Relaxed structures from a DFT study of the gas-phase oxidative addition Ru(cod)(CO)2 + NH3 → RuH(NH2)(cod)(CO)2; cod: 1,5-cyclooctadiene

They can include metastable forms and fragments. Learned potentials proposed many of the starting structures.

A free molecule (10 C, 15 H, 1 N, 2 O and 1 Ru atoms, singlet), relaxed in ωB97X-D3(BJ):
29
pbc="F F F"
Ru -0.875 0.841 -0.302
C -0.581 -0.375 1.565
H -1.342 -0.064 2.288
C -0.99 -1.225 0.535
H -2.046 -1.508 0.524
C -0.046 -2.208 -0.153
H -0.621 -3.105 -0.427
H 0.7 -2.549 0.581
C 0.648 -1.66 -1.413
H 0.031 -1.887 -2.294
H 1.617 -2.171 -1.567
C 0.874 -0.163 -1.387
H 0.847 0.358 -2.347
C 1.426 0.529 -0.327
H 1.786 1.538 -0.546
C 1.911 -0.143 0.95
H 2.77 0.425 1.338
H 2.304 -1.138 0.694
C 0.849 -0.26 2.063
H 0.911 0.625 2.715
H 1.079 -1.125 2.712
C -2.716 1.124 -0.174
O -3.85 1.268 -0.127
C -0.364 2.281 0.937
O -0.105 3.164 1.608
H -1.427 -0.06 -1.526
N -0.613 2.287 -1.793
H -1.013 3.181 -1.522
H -1.166 2.021 -2.602

The reactants' complex (10 C, 15 H, 1 N, 2 O and 1 Ru atoms, singlet), relaxed in ωB97X-D3(BJ):
29
pbc="F F F"
Ru -0.853 0.79 -0.161
C 1.263 0.564 -0.36
H 1.77 1.471 -0.721
C 0.58 -0.214 -1.37
H 0.643 0.18 -2.396
C 0.488 -1.731 -1.345
H 1.459 -2.202 -1.595
H -0.214 -2.034 -2.138
C -0.031 -2.247 0.002
H 0.803 -2.528 0.664
H -0.613 -3.17 -0.149
C -0.914 -1.235 0.728
H -1.956 -1.543 0.857
C -0.427 -0.337 1.69
H -1.126 -0.055 2.484
C 1.038 -0.176 2.057
H 1.126 0.754 2.641
H 1.338 -0.996 2.738
C 1.962 -0.085 0.835
H 2.853 0.504 1.105
H 2.345 -1.08 0.556
C -1.182 2.129 1.191
O -1.355 2.914 2.013
C -2.618 0.298 -0.747
O -3.665 -0.044 -1.079
N -0.709 2.332 -1.679
H -1.346 3.109 -1.54
H -0.896 1.934 -2.592
H 0.238 2.699 -1.689
